Relaxed point defects in Mg3CdTe4 (P-4m2)

Each is one defect in a periodic cell, named by the atoms that it adds and removes. Nearby atoms may have rearranged, and its site needn't be the most stable one. Unless it was free, the lattice is the bulk crystal's, which may come from another functional.

Mn in place of one Mg atom (Cd6Mg17MnTe24, charge -2, atomic moments summing to 3.6 μB), relaxed in HSE06:
48
Lattice="-9.1421 4.571 0 -9.1421 -9.1421 0 4.571 0 12.8945" pbc="T T T"
Mg -13.728 -4.563 0.001
Mg -9.173 -4.556 0.014
Mg -4.588 -4.561 0.005
Mg -9.122 0.002 0.017
Mg -4.545 -0.004 0.02
Mg -9.14 4.57 -0.001
Te -9.21 -6.853 1.562
Te -13.681 -2.272 1.57
Te -9.139 -2.273 1.613
Te -4.573 -2.284 1.612
Te -9.148 2.286 1.601
Te -4.565 2.287 1.591
Mn -6.888 -6.841 2.984
Mg -11.439 -6.838 3.233
Mg -11.431 -2.3 3.219
Mg -6.859 -2.292 3.217
Mg -2.288 -2.28 3.213
Mg -6.85 2.316 3.187
Te -15.956 -4.453 4.557
Te -6.858 -4.648 4.653
Te -11.428 -4.564 4.799
Te -11.446 -0.001 4.778
Te -6.858 0.016 4.778
Te -2.269 0.003 4.773
Cd -13.818 -4.613 6.447
Cd -9.079 -4.571 6.436
Cd 0.154 -0.04 6.429
Cd -4.656 -4.552 6.46
Cd -9.164 -0.012 6.469
Cd -4.54 0.007 6.456
Te -4.585 -6.853 8.116
Te -9.128 -6.847 8.117
Te -9.138 -2.279 8.144
Te 0 -2.347 8.175
Te -4.571 -2.246 8.153
Te -4.571 2.229 8.179
Mg -6.858 -6.847 9.69
Mg -11.452 -2.268 9.689
Mg -6.857 -2.257 9.715
Mg -2.282 -2.294 9.726
Mg -6.859 2.243 9.73
Mg -2.257 2.271 9.701
Te -11.436 -4.564 11.292
Te -6.874 -4.558 11.3
Te -2.316 -4.577 11.329
Te -2.256 -0.005 11.333
Te 2.29 -0.009 11.3
Te -6.85 -0.009 11.358

Mn in place of one Mg atom (Cd6Mg17MnTe24, charge +2, atomic moments summing to 3.2 μB), relaxed in HSE06:
48
Lattice="-9.1421 4.571 0 -9.1421 -9.1421 0 4.571 0 12.8945" pbc="T T T"
Mg -13.713 -4.57 0.004
Mg -9.142 -0.004 0
Mg -4.575 0 0.001
Te -9.093 -6.86 1.618
Te -13.775 -2.262 1.598
Te -9.174 -2.29 1.604
Te -4.575 -2.283 1.595
Te -9.134 2.283 1.602
Te -4.534 2.293 1.602
Mg -6.866 -2.288 3.135
Mg -6.835 2.29 3.142
Mg -11.395 -6.874 3.214
Mn -6.841 -6.864 3.184
Mg -11.455 -2.27 3.188
Mg -2.287 -2.278 3.173
Te -11.444 -4.563 4.771
Te -6.889 -4.616 4.785
Te -16.003 -4.521 4.791
Te -11.454 0.01 4.774
Te -6.865 0 4.779
Te -2.267 -0.009 4.789
Cd -4.552 -4.581 6.45
Cd -9.154 0.004 6.418
Cd -4.572 0 6.407
Cd -13.687 -4.554 6.468
Cd -9.167 -4.596 6.465
Cd -0.016 -0.002 6.472
Te -9.147 -6.862 8.136
Te -4.589 -6.852 8.128
Te -9.143 -2.286 8.092
Te -4.593 -2.281 8.097
Te 0.008 -2.294 8.114
Te -4.586 2.282 8.096
Mg -6.861 -6.852 9.749
Mg -11.409 -2.285 9.705
Mg -6.859 -2.29 9.718
Mg -2.289 -2.28 9.689
Mg -6.854 2.289 9.725
Mg -2.303 2.276 9.718
Te -11.416 -4.57 11.285
Te -6.85 -4.567 11.321
Te -2.287 -4.565 11.27
Te -6.855 -0.002 11.295
Te -2.293 -0.006 11.297
Te 2.296 0.003 11.321
Mg -4.535 -4.554 12.887
Mg -0.007 -4.543 12.866
Mg -4.535 4.546 12.888

B in place of one Cd atom (BCd5Mg18Te24, charge -1), relaxed in r2SCAN+rVV10:
48
Lattice="-9.1421 4.571 0 -9.1421 -9.1421 0 4.571 0 12.8945" pbc="T T T"
Mg -13.72 -4.599 0.025
Mg -13.709 -0.019 0.011
Mg -4.561 -0.007 0.005
Te -9.154 -6.88 1.592
Te -13.76 -2.304 1.631
Te -9.153 -2.29 1.58
Te -4.546 -2.299 1.623
Te -9.12 2.274 1.583
Te -4.556 2.264 1.654
Mg -11.445 -2.303 3.198
Mg -6.856 -2.299 3.194
Mg -11.398 -6.923 3.28
Mg -6.911 -6.932 3.274
Mg -2.239 -2.24 3.252
Mg -6.864 2.324 3.264
Te -11.466 -4.575 4.801
Te -6.894 -4.579 4.788
Te -11.397 -0.015 4.783
Te -6.795 -0.023 4.792
Te -16.237 -4.59 4.924
Te -2.038 -0.015 4.924
Cd -13.831 -4.598 6.394
Cd -4.571 -4.591 6.417
Cd -4.441 -0.013 6.405
Cd -9.187 -4.583 6.51
Cd -9.09 -0.002 6.481
B 0.001 -0.015 6.484
Te -9.148 -7.007 7.886
Te 0.007 -2.166 7.894
Te -4.584 -6.881 8.101
Te -9.144 -2.287 8.135
Te -4.549 -2.306 8.11
Te -4.565 2.267 8.106
Mg -6.956 -6.86 9.589
Mg -2.182 -2.302 9.603
Mg -6.938 2.27 9.592
Mg -2.198 2.277 9.593
Mg -11.443 -2.295 9.699
Mg -6.842 -2.303 9.697
Te -2.248 -0.009 11.248
Te 2.26 -0.008 11.235
Te -11.415 -4.605 11.273
Te -6.878 -4.606 11.283
Te -2.279 -4.564 11.285
Te -6.861 0.004 11.274
Mg -4.547 0 12.848
Mg -4.592 4.553 12.849
Mg -4.577 -4.593 12.88

B in place of one Cd atom (BCd5Mg18Te24, charge -2, atomic moments summing to 0.4 μB), loosely relaxed in r2SCAN+rVV10:
48
Lattice="-9.1421 4.571 0 -9.1421 -9.1421 0 4.571 0 12.8945" pbc="T T T"
Mg -9.152 0.012 0.098
Te -9.118 -6.875 1.532
Te -13.681 -2.271 1.54
Te -9.145 -2.351 1.588
Te -4.5 2.235 1.576
Te -4.46 -2.271 1.697
Te -9.152 2.32 1.682
Mg -6.811 -6.984 3.171
Mg -11.356 -6.855 3.206
Mg -6.836 -2.301 3.194
Mg -11.434 -2.125 3.23
Mg -6.785 2.351 3.23
Mg -2.184 -2.322 3.467
Te -6.831 -4.643 4.719
Te -11.484 -4.527 4.672
Te -6.915 0.002 4.698
Te -16.188 -4.575 4.819
Te -11.181 -0.024 4.993
Te -2.112 0.127 5.048
Cd -9.184 -4.73 6.295
Cd -13.832 -4.551 6.292
Cd -4.481 -4.56 6.34
Cd -4.641 0.057 6.361
B -0.635 0.213 6.761
Cd -8.054 0.085 7.509
Te -0.21 -1.738 7.739
Te -9.401 -7.049 7.908
Te -4.664 -2.259 8.048
Te -4.639 -6.867 8.056
Te -9.225 -2.578 8.068
Te -4.628 2.343 8.055
Mg -7.105 2.079 9.369
Mg -7.004 -7.002 9.528
Mg -2.293 -2.187 9.531
Mg -6.975 -2.24 9.635
Mg -11.477 -2.325 9.65
Mg -2.411 2.293 9.701
Te 2.225 -0.152 11.134
Te -6.89 -4.671 11.155
Te -2.257 -4.517 11.187
Te -11.472 -4.581 11.338
Te -6.818 -0.008 11.346
Te -2.324 0.002 11.324
Mg -4.592 -4.593 12.778
Mg 4.453 -0.05 12.849
Mg -9.103 -4.6 12.867
Mg 0.012 -4.516 12.885
Mg 0.027 -0.055 12.858

B in place of one Cd atom (BCd11Mg36Te48, charge +1), relaxed in r2SCAN+rVV10:
96
Lattice="-9.1421 0 12.8945 -4.571 9.1421 -12.8945 -4.571 -9.1421 -12.8945" pbc="T T T"
Te -11.042 -0.001 -20.716
Cd -13.587 -0.012 -19.274
B -9.144 0.001 -19.34
Te -9.143 -1.913 -17.971
Te -9.148 1.907 -17.967
Mg -6.901 -2.2 -16.161
Mg -6.896 2.201 -16.166
Mg -11.384 -2.21 -16.147
Mg -11.386 2.201 -16.141
Te -6.905 -4.509 -14.56
Te -6.898 4.502 -14.557
Te -15.983 -0.018 -14.47
Te -11.43 -0.006 -14.461
Te -6.882 0.001 -14.474
Mg -9.122 -4.581 -12.853
Mg -4.608 -4.541 -12.928
Mg -4.575 -0.005 -12.88
Mg -4.597 4.535 -12.928
Mg -9.118 4.578 -12.857
Mg -13.722 -0.008 -12.844
Mg -9.153 0.001 -12.848
Te -4.589 -6.856 -11.322
Te -9.161 -2.288 -11.254
Te -4.579 -2.292 -11.279
Te -9.162 2.287 -11.254
Te -4.57 2.281 -11.284
Te -4.569 6.842 -11.315
Te -9.06 -6.889 -11.23
Te -13.764 -2.251 -11.19
Te -13.783 2.25 -11.205
Te -9.047 6.878 -11.225
Mg -6.861 -2.271 -9.675
Mg -11.457 2.273 -9.658
Mg -6.855 2.271 -9.683
Mg -6.771 -6.874 -9.613
Mg -16.083 -2.273 -9.615
Mg -11.437 -2.271 -9.636
Mg -16.102 2.269 -9.627
Mg -6.753 6.87 -9.61
Te -11.421 -4.58 -8.088
Te -6.897 -4.572 -8.089
Te -6.877 0.002 -8.066
Te -11.422 4.574 -8.101
Te -6.857 4.565 -8.088
Te -11.536 0.005 -8.041
Te -16.386 0 -7.823
Cd -4.593 -4.655 -6.495
Cd -4.547 4.644 -6.485
Cd -13.69 -4.6 -6.412
Cd -9.175 -4.56 -6.387
Cd -13.837 0.005 -6.372
Cd -9.189 0.005 -6.418
Cd -4.554 -0.004 -6.435
Cd -9.147 4.54 -6.432
Cd -13.703 4.588 -6.442
Te -13.694 -6.883 -4.766
Te -9.132 -6.859 -4.752
Te -4.58 -2.367 -4.812
Te -13.721 -2.303 -4.765
Te -13.714 2.309 -4.765
Te -4.568 2.352 -4.808
Te -9.123 6.828 -4.77
Te -13.695 6.86 -4.777
Te -9.151 -2.275 -4.744
Te -9.14 2.282 -4.746
Mg -11.426 -6.871 -3.157
Mg -11.433 -2.28 -3.156
Mg -6.845 -2.31 -3.176
Mg -2.291 -2.314 -3.218
Mg -11.422 2.291 -3.158
Mg -6.836 2.309 -3.176
Mg -2.287 2.295 -3.205
Mg -11.419 6.846 -3.178
Te -11.422 -4.579 -1.573
Te -6.808 -4.643 -1.619
Te -11.424 0.004 -1.566
Te -6.814 -0.003 -1.597
Te -2.287 -0.013 -1.63
Te -11.406 4.577 -1.562
Te -6.807 4.64 -1.617
Mg -9.12 -4.625 0.015
Mg -9.108 -0.004 0.002
Mg -4.537 -0.008 0.021
Mg -0.009 -0.012 -0.024
Mg -9.108 4.625 0.033
Te -9.092 -2.309 1.594
Te -9.085 2.296 1.595
Mg -11.402 -2.285 3.179
Mg -6.809 -2.283 3.207
Mg -11.395 2.266 3.176
Mg -6.811 2.275 3.218
Te -11.422 -4.57 4.793
Te -11.386 -0.007 4.795
Te -6.721 -0.006 4.815
Te -11.395 4.557 4.792
Cd -9.067 -0.008 6.436

B in place of one Cd atom (BCd11Mg36Te48, atomic moments summing to 0.5 μB), relaxed in r2SCAN+rVV10:
96
Lattice="-9.1421 0 12.8945 -4.571 9.1421 -12.8945 -4.571 -9.1421 -12.8945" pbc="T T T"
Te -11.119 -0.004 -20.781
B -9.143 -0.003 -19.351
Cd -13.592 -0.001 -19.335
Te -9.142 -1.989 -17.895
Te -9.147 1.982 -17.893
Mg -11.359 -2.239 -16.152
Mg -6.918 -2.233 -16.165
Mg -11.364 2.237 -16.15
Mg -6.923 2.233 -16.166
Te -6.883 -4.529 -14.541
Te -15.996 -0.003 -14.494
Te -11.431 -0.002 -14.481
Te -6.87 -0.001 -14.49
Te -6.882 4.529 -14.539
Mg -9.125 -4.58 -12.875
Mg -4.597 -4.561 -12.917
Mg -13.721 -0.004 -12.875
Mg -9.147 0.002 -12.876
Mg -4.576 -0.003 -12.901
Mg -9.125 4.581 -12.87
Mg -4.593 4.552 -12.918
Te -9.081 -6.869 -11.252
Te -4.583 -6.856 -11.309
Te -9.15 -2.29 -11.273
Te -4.579 -2.288 -11.297
Te -9.147 2.287 -11.269
Te -4.571 2.279 -11.295
Te -4.576 6.847 -11.309
Te -13.761 -2.274 -11.245
Te -13.764 2.263 -11.244
Te -9.082 6.872 -11.249
Mg -11.446 -2.276 -9.679
Mg -6.857 -2.284 -9.679
Mg -11.448 2.273 -9.679
Mg -6.851 2.28 -9.679
Mg -6.797 -6.909 -9.613
Mg -16.058 -2.238 -9.63
Mg -16.063 2.227 -9.628
Mg -6.793 6.906 -9.615
Te -11.421 -4.572 -8.1
Te -6.837 -4.58 -8.093
Te -11.505 -0.002 -8.071
Te -6.864 -0.003 -8.08
Te -11.421 4.569 -8.103
Te -6.846 4.576 -8.096
Te -16.312 -0.006 -7.9
Cd -13.714 4.573 -6.45
Cd -4.554 -4.677 -6.425
Cd -13.717 -4.581 -6.447
Cd -9.131 -4.561 -6.438
Cd -13.843 -0.004 -6.448
Cd -9.182 -0.004 -6.438
Cd -4.553 -0.004 -6.436
Cd -9.136 4.554 -6.436
Cd -4.568 4.668 -6.424
Te -13.704 -6.866 -4.783
Te -9.12 -6.853 -4.781
Te -13.728 -2.291 -4.785
Te -9.145 -2.285 -4.763
Te -4.565 -2.336 -4.801
Te -13.731 2.285 -4.787
Te -9.144 2.278 -4.762
Te -4.569 2.327 -4.8
Te -9.117 6.85 -4.784
Te -13.7 6.858 -4.788
Mg -11.413 -6.859 -3.198
Mg -11.441 -2.288 -3.188
Mg -6.844 -2.303 -3.186
Mg -2.283 -2.296 -3.207
Mg -11.441 2.283 -3.192
Mg -6.844 2.299 -3.185
Mg -2.287 2.294 -3.205
Mg -11.412 6.854 -3.201
Te -11.425 -4.577 -1.59
Te -6.826 -4.618 -1.613
Te -11.422 -0.002 -1.589
Te -6.834 -0.002 -1.595
Te -2.288 -0.001 -1.615
Te -11.424 4.571 -1.593
Te -6.827 4.615 -1.614
Mg -9.129 -4.609 0.006
Mg -9.127 -0.005 0.007
Mg -4.551 -0.001 0.02
Mg -0.002 -0.004 -0.007
Mg -9.128 4.599 0.004
Te -9.121 -2.303 1.599
Te -9.117 2.293 1.6
Mg -11.425 -2.293 3.187
Mg -6.83 -2.284 3.205
Mg -11.419 2.291 3.193
Mg -6.826 2.282 3.206
Te -11.429 -4.581 4.781
Te -11.405 -0.003 4.781
Te -6.773 -0.002 4.801
Te -11.435 4.576 4.79
Cd -9.094 -0.001 6.431

B in place of one Cd atom (BCd5Mg18Te24, charge +1), relaxed in HSE06:
48
Lattice="-9.1421 4.571 0 -9.1421 -9.1421 0 4.571 0 12.8945" pbc="T T T"
Mg -13.7 -4.614 0.039
Mg -4.583 -4.562 0.064
Mg -4.581 0.025 0.092
Te -9.151 -6.863 1.531
Te -9.172 -2.297 1.554
Te -9.115 2.291 1.581
Te -13.797 -2.324 1.656
Te -4.498 -2.263 1.696
Te -4.569 2.292 1.758
Mg -11.452 -2.298 3.173
Mg -6.873 -2.284 3.167
Mg -11.336 -6.868 3.26
Mg -6.973 -6.878 3.255
Mg -2.172 -2.262 3.279
Mg -6.926 2.296 3.293
Te -11.568 -4.575 4.807
Te -6.879 -4.571 4.786
Te -11.404 -0.011 4.791
Te -6.72 -0.015 4.812
Te -16.4 -4.567 5.083
Te -1.883 0.01 5.08
Cd -9.214 -4.616 6.368
Cd -4.571 -4.572 6.439
Cd -9.071 0.047 6.375
Cd -13.856 -4.56 6.51
Cd -4.43 -0.02 6.508
B -0.003 0.001 6.453
Te -9.152 -7.224 7.79
Te 0.004 -1.919 7.795
Te -9.141 -2.286 8.046
Te -4.57 -6.844 8.132
Te -4.561 -2.306 8.136
Te -4.585 2.28 8.13
Mg -6.905 -6.945 9.615
Mg -2.232 -2.199 9.63
Mg -2.246 2.19 9.625
Mg -6.917 2.368 9.642
Mg -11.385 -2.283 9.694
Mg -6.892 -2.291 9.69
Te -11.351 -4.637 11.217
Te -6.911 -4.635 11.222
Te -2.223 -4.511 11.233
Te -6.936 0.045 11.236
Te -2.267 -0.001 11.33
Te 2.251 0.006 11.321
Mg -13.664 -4.594 12.817
Mg -4.571 -4.566 12.788
Mg -4.628 0.005 12.845

B in place of one Cd atom (BCd5Mg18Te24, charge -1), relaxed in HSE06:
48
Lattice="-9.1421 4.571 0 -9.1421 -9.1421 0 4.571 0 12.8945" pbc="T T T"
Mg -13.719 -4.6 0.019
Mg -13.71 -0.016 0.005
Te -9.151 -6.886 1.595
Te -13.755 -2.304 1.615
Te -9.148 -2.286 1.577
Te -4.539 -2.292 1.607
Te -9.126 2.276 1.584
Te -4.559 2.263 1.644
Mg -11.445 -2.3 3.188
Mg -6.849 -2.297 3.184
Mg -2.244 -2.239 3.24
Mg -6.865 2.326 3.248
Mg -11.403 -6.933 3.267
Mg -6.902 -6.938 3.261
Te -11.471 -4.584 4.785
Te -6.885 -4.587 4.774
Te -11.398 -0.008 4.771
Te -6.798 -0.014 4.778
Te -16.241 -4.598 4.92
Te -2.038 -0.026 4.919
Cd -13.828 -4.595 6.4
Cd -4.57 -4.585 6.419
Cd -4.446 -0.013 6.403
Cd -9.181 -4.589 6.503
Cd -9.095 0.004 6.48
B -0.001 -0.015 6.488
Te -9.153 -7.006 7.906
Te 0.005 -2.167 7.908
Te -4.594 -6.873 8.111
Te -9.139 -2.286 8.142
Te -4.543 -2.3 8.115
Te -4.566 2.266 8.108
Mg -6.958 -6.859 9.609
Mg -2.183 -2.307 9.617
Mg -6.936 2.264 9.601
Mg -2.204 2.282 9.608
Mg -11.442 -2.297 9.704
Mg -6.839 -2.3 9.703
Te 2.263 -0.014 11.241
Te -11.424 -4.601 11.285
Te -6.867 -4.601 11.29
Te -2.285 -4.569 11.294
Te -6.854 0.005 11.283
Te -2.254 -0.012 11.25
Mg -4.577 -4.594 12.888
Mg -4.546 0.003 12.853
Mg 0.008 -0.003 12.893
Mg -4.593 4.552 12.855

B in place of one Cd atom (BCd5Mg18Te24, charge -2, atomic moments summing to 0.4 μB), loosely relaxed in HSE06:
48
Lattice="-9.1421 4.571 0 -9.1421 -9.1421 0 4.571 0 12.8945" pbc="T T T"
Mg -9.154 0.006 0.089
Te -9.123 -6.87 1.515
Te -13.68 -2.278 1.532
Te -9.137 -2.352 1.571
Te -4.502 2.24 1.571
Te -4.454 -2.274 1.683
Te -9.151 2.313 1.654
Mg -6.811 -6.981 3.155
Mg -11.355 -6.854 3.197
Mg -6.83 -2.298 3.176
Mg -11.427 -2.129 3.213
Mg -6.791 2.35 3.22
Mg -2.174 -2.32 3.45
Te -6.83 -4.636 4.703
Te -11.487 -4.525 4.662
Te -6.902 -0.004 4.688
Te -16.163 -4.57 4.799
Te -11.202 -0.022 4.966
Te -2.116 0.126 5.055
Cd -9.187 -4.716 6.294
Cd -13.826 -4.553 6.299
Cd -4.485 -4.56 6.346
Cd -4.648 0.053 6.373
B -0.652 0.228 6.77
Cd -8.076 0.083 7.506
Te -0.222 -1.704 7.758
Te -9.405 -7.04 7.911
Te -4.637 -6.861 8.071
Te -9.221 -2.592 8.101
Te -4.661 -2.266 8.066
Te -4.634 2.342 8.067
Mg -7.112 2.075 9.375
Mg -7.001 -7.01 9.538
Mg -2.293 -2.183 9.545
Mg -11.475 -2.33 9.661
Mg -6.965 -2.247 9.654
Mg -2.412 2.289 9.703
Te -6.888 -4.676 11.17
Te -2.252 -4.52 11.195
Te 2.224 -0.154 11.157
Te -11.468 -4.587 11.341
Te -2.324 0.005 11.335
Te -6.821 -0.014 11.361
Mg -4.585 -4.593 12.773
Mg 4.46 -0.049 12.846
Mg -9.104 -4.601 12.865
Mg 0.014 -4.523 12.886
Mg 0.023 -0.052 12.862

B in place of one Cd atom (BCd5Mg18Te24, atomic moments summing to 0.4 μB), relaxed in HSE06:
48
Lattice="-9.1421 4.571 0 -9.1421 -9.1421 0 4.571 0 12.8945" pbc="T T T"
Mg -13.705 -4.597 0.027
Mg -4.574 -4.567 0.04
Mg -4.579 0.017 0.04
Te -9.151 -6.876 1.571
Te -13.782 -2.311 1.648
Te -9.158 -2.284 1.573
Te -9.124 2.294 1.592
Te -4.513 -2.264 1.665
Te -4.569 2.285 1.711
Mg -11.448 -2.295 3.188
Mg -6.861 -2.282 3.186
Mg -11.367 -6.897 3.276
Mg -6.944 -6.905 3.27
Mg -2.202 -2.241 3.278
Mg -6.906 2.321 3.286
Te -11.532 -4.575 4.805
Te -6.892 -4.574 4.785
Te -11.395 -0.005 4.786
Te -6.758 -0.005 4.807
Te -16.371 -4.575 5.033
Te -1.918 0.002 5.031
Cd -4.573 -4.573 6.426
B -0.005 0.001 6.447
Cd -13.853 -4.572 6.464
Cd -9.201 -4.618 6.457
Cd -9.09 0.045 6.46
Cd -4.435 -0.006 6.461
Te -9.157 -7.141 7.804
Te 0.005 -2.005 7.808
Te -4.587 -6.852 8.124
Te -9.139 -2.287 8.092
Te -4.548 -2.296 8.124
Te -4.578 2.28 8.125
Mg -6.951 -6.899 9.597
Mg -2.191 -2.252 9.609
Mg -2.211 2.246 9.603
Mg -6.946 2.317 9.609
Mg -11.413 -2.286 9.697
Mg -6.865 -2.288 9.694
Te -6.887 -4.619 11.25
Te -11.388 -4.617 11.253
Te -2.253 -4.534 11.265
Te -6.891 0.035 11.262
Te -2.262 0.001 11.276
Te 2.25 -0.001 11.272
Mg -4.575 -4.576 12.844
Mg -4.564 4.555 12.835
Mg -4.58 0.011 12.855

B in place of one Cd atom (BCd5Mg18Te24, charge -3), loosely relaxed in HSE06:
48
Lattice="-9.1421 4.571 0 -9.1421 -9.1421 0 4.571 0 12.8945" pbc="T T T"
Mg -4.572 -4.578 0.077
Mg -9.091 0.079 0.106
Te -9.214 -6.841 1.498
Te -4.622 2.241 1.495
Te -9.115 -2.297 1.558
Te -13.806 -2.333 1.665
Te -4.454 -2.245 1.674
Te -9.034 2.354 1.744
Mg -11.527 -6.687 3.167
Mg -6.823 -2.243 3.204
Mg -11.418 -2.084 3.217
Mg -7.046 -6.924 3.286
Mg -2.157 -2.217 3.423
Mg -6.719 2.408 3.566
Te -6.712 -4.568 4.721
Te -11.325 -4.404 4.688
Te -6.95 -0.077 4.872
Te -11.195 0.067 4.929
Te -2.201 0.244 4.982
Te -7.579 -8.939 5.149
Cd -13.905 -5.777 5.363
Cd -9.052 -4.587 6.278
B -0.363 0.37 6.403
Cd -4.401 -4.684 6.45
Cd -4.646 -0.001 6.495
Te -0.164 -1.584 7.646
Cd -8.319 0.123 7.62
Te -9.337 -6.955 7.817
Te -4.584 -7.025 7.965
Te -4.618 -2.348 8.128
Te -9.172 -2.59 8.221
Te -4.639 2.269 8.173
Mg -6.887 -6.987 9.439
Mg -7.136 2.072 9.399
Mg -2.199 -2.167 9.493
Mg -11.554 -2.303 9.627
Mg -2.359 2.271 9.655
Mg -6.896 -2.28 9.757
Te 2.255 -0.132 11.125
Te -6.879 -4.702 11.208
Te -2.208 -4.497 11.199
Te -11.473 -4.586 11.298
Te -2.284 -0.001 11.303
Te -6.819 -0.016 11.441
Mg -4.556 -4.558 12.772
Mg 0.06 -0.032 12.819
Mg -9.143 -4.592 12.859
Mg 4.482 -0.059 12.857

Ti in place of one Cd atom (Cd5Mg18Te24Ti, atomic moments summing to 1.6 μB), relaxed in r2SCAN+rVV10:
48
Lattice="-9.1421 4.571 0 -9.1421 -9.1421 0 4.571 0 12.8945" pbc="T T T"
Mg -13.714 -4.576 0
Mg -13.712 -0.002 0.001
Mg -4.573 0 0.001
Te -9.148 -6.861 1.594
Te -13.719 -2.291 1.597
Te -9.149 -2.29 1.591
Te -4.575 -2.287 1.6
Te -9.145 2.281 1.596
Te -4.577 2.283 1.603
Mg -11.433 -6.858 3.197
Mg -6.862 -6.861 3.194
Mg -11.432 -2.284 3.192
Mg -6.865 -2.291 3.192
Mg -2.29 -2.283 3.196
Mg -6.862 2.282 3.199
Te -16.033 -4.574 4.799
Te -11.436 -4.569 4.78
Te -6.86 -4.575 4.782
Te -11.427 0 4.781
Te -6.85 -0.007 4.782
Te -2.257 0 4.801
Cd -13.721 -4.571 6.436
Cd -9.147 -4.576 6.445
Cd -4.572 -4.574 6.439
Cd -9.14 0 6.444
Cd -4.567 -0.006 6.442
Ti -0.001 0 6.462
Te -9.144 -6.877 8.094
Te -4.57 -6.858 8.11
Te -9.14 -2.287 8.104
Te -4.568 -2.292 8.113
Te -0.003 -2.271 8.092
Te -4.574 2.284 8.11
Mg -6.857 -6.857 9.693
Mg -11.425 -2.287 9.691
Mg -6.857 -2.29 9.691
Mg -2.283 -2.292 9.698
Mg -6.859 2.28 9.694
Mg -2.289 2.286 9.694
Te -11.424 -4.573 11.291
Te -6.861 -4.575 11.292
Te -2.283 -4.576 11.294
Te -6.859 -0.004 11.29
Te -2.284 -0.001 11.293
Te 2.283 -0.002 11.294
Mg -4.573 -4.576 12.887
Mg -4.573 -0.002 12.887
Mg -4.57 4.567 12.888

Ti in place of one Cd atom (Cd5Mg18Te24Ti, charge -2, atomic moments summing to 1.5 μB), relaxed in r2SCAN+rVV10:
48
Lattice="-9.1421 4.571 0 -9.1421 -9.1421 0 4.571 0 12.8945" pbc="T T T"
Mg -18.234 -4.571 0.036
Mg -9.194 -0.017 0.043
Te -9.132 -6.837 1.589
Te -13.7 -2.292 1.554
Te -9.157 -2.306 1.62
Te -4.585 -2.29 1.554
Te -9.149 2.279 1.61
Te -4.581 2.289 1.559
Mg -11.442 -6.836 3.186
Mg -6.831 -6.844 3.191
Mg -11.444 -2.3 3.243
Mg -6.852 -2.29 3.222
Mg -2.318 -2.299 3.197
Mg -6.848 2.27 3.207
Te -2.254 0.004 4.731
Te -16.037 -4.57 4.751
Te -11.345 -4.59 4.786
Te -6.901 -4.581 4.773
Te -11.388 0.006 4.777
Te -6.926 0 4.773
Cd -13.7 -4.571 6.337
Cd -4.578 0.005 6.338
Cd -4.576 -4.569 6.357
Ti -0.016 0.004 6.408
Cd -9.11 -4.812 6.736
Cd -9.154 0.217 6.708
Te -9.146 -2.287 8.005
Te -4.567 -6.859 8.07
Te -4.577 -2.281 8.069
Te -4.582 2.288 8.076
Te 0.003 -1.985 8.248
Te -9.149 -7.192 8.281
Mg -11.381 -2.283 9.61
Mg -6.907 -2.284 9.604
Mg -6.82 -6.89 9.698
Mg -2.317 -2.257 9.69
Mg -2.333 2.247 9.703
Mg -6.83 2.315 9.708
Te -11.431 -4.564 11.259
Te -6.842 -4.559 11.253
Te -2.3 -4.578 11.261
Te -6.852 -0.018 11.266
Te -2.354 -0.008 11.357
Te 2.348 0.002 11.36
Mg -9.136 -4.576 12.846
Mg -4.574 -4.561 12.877
Mg -9.147 -0.003 12.852
Mg -0.003 0 12.861

Ti in place of one Cd atom (Cd5Mg18Te24Ti, charge -4, atomic moments summing to 1.6 μB), relaxed in r2SCAN+rVV10:
48
Lattice="-9.1421 4.571 0 -9.1421 -9.1421 0 4.571 0 12.8945" pbc="T T T"
Mg -13.752 -4.663 0.016
Mg -9.164 -4.625 0.108
Mg -9.223 -0.046 0.051
Te -4.458 -2.295 1.488
Te -9.171 2.331 1.471
Te -9.188 -6.941 1.643
Te -13.723 -2.346 1.558
Te -9.172 -2.31 1.657
Te -4.706 2.261 1.681
Mg -6.744 -2.328 3.096
Mg -6.847 -6.842 3.204
Mg -11.529 -6.804 3.272
Mg -11.482 -2.471 3.286
Mg -2.208 -2.338 3.265
Mg -7.08 2.277 3.397
Te -6.926 -4.549 4.668
Te -6.771 -0.155 4.748
Te -11.568 -0.131 4.723
Te -15.94 -4.499 4.824
Te -2.307 -0.004 4.753
Te -11.181 -4.649 4.919
Cd -9.185 1.472 5.361
Cd -4.7 -4.658 6.43
Cd -13.556 -4.598 6.355
Ti -0.009 -0.446 6.359
Cd -4.548 -0.059 6.454
Cd -7.904 -4.557 7.575
Te -9.19 -1.944 7.94
Te -9.389 -7.386 8.029
Te -4.505 -6.942 8.126
Te -4.687 2.266 8.115
Te -4.59 -2.34 8.157
Te -0.07 -2.513 8.307
Mg -7.022 -6.557 9.324
Mg -7.048 -2.435 9.571
Mg -11.274 -2.306 9.585
Mg -2.373 2.135 9.652
Mg -2.335 -2.334 9.776
Mg -6.94 2.325 9.77
Te -11.401 -4.635 11.204
Te 2.273 0.175 11.183
Te -6.833 -0.078 11.256
Te -2.339 -4.663 11.375
Te -6.854 -4.602 11.422
Te -2.346 -0.058 11.415
Mg -4.596 -9.105 12.76
Mg -9.109 -0.046 12.85
Mg 0.053 0.048 12.869
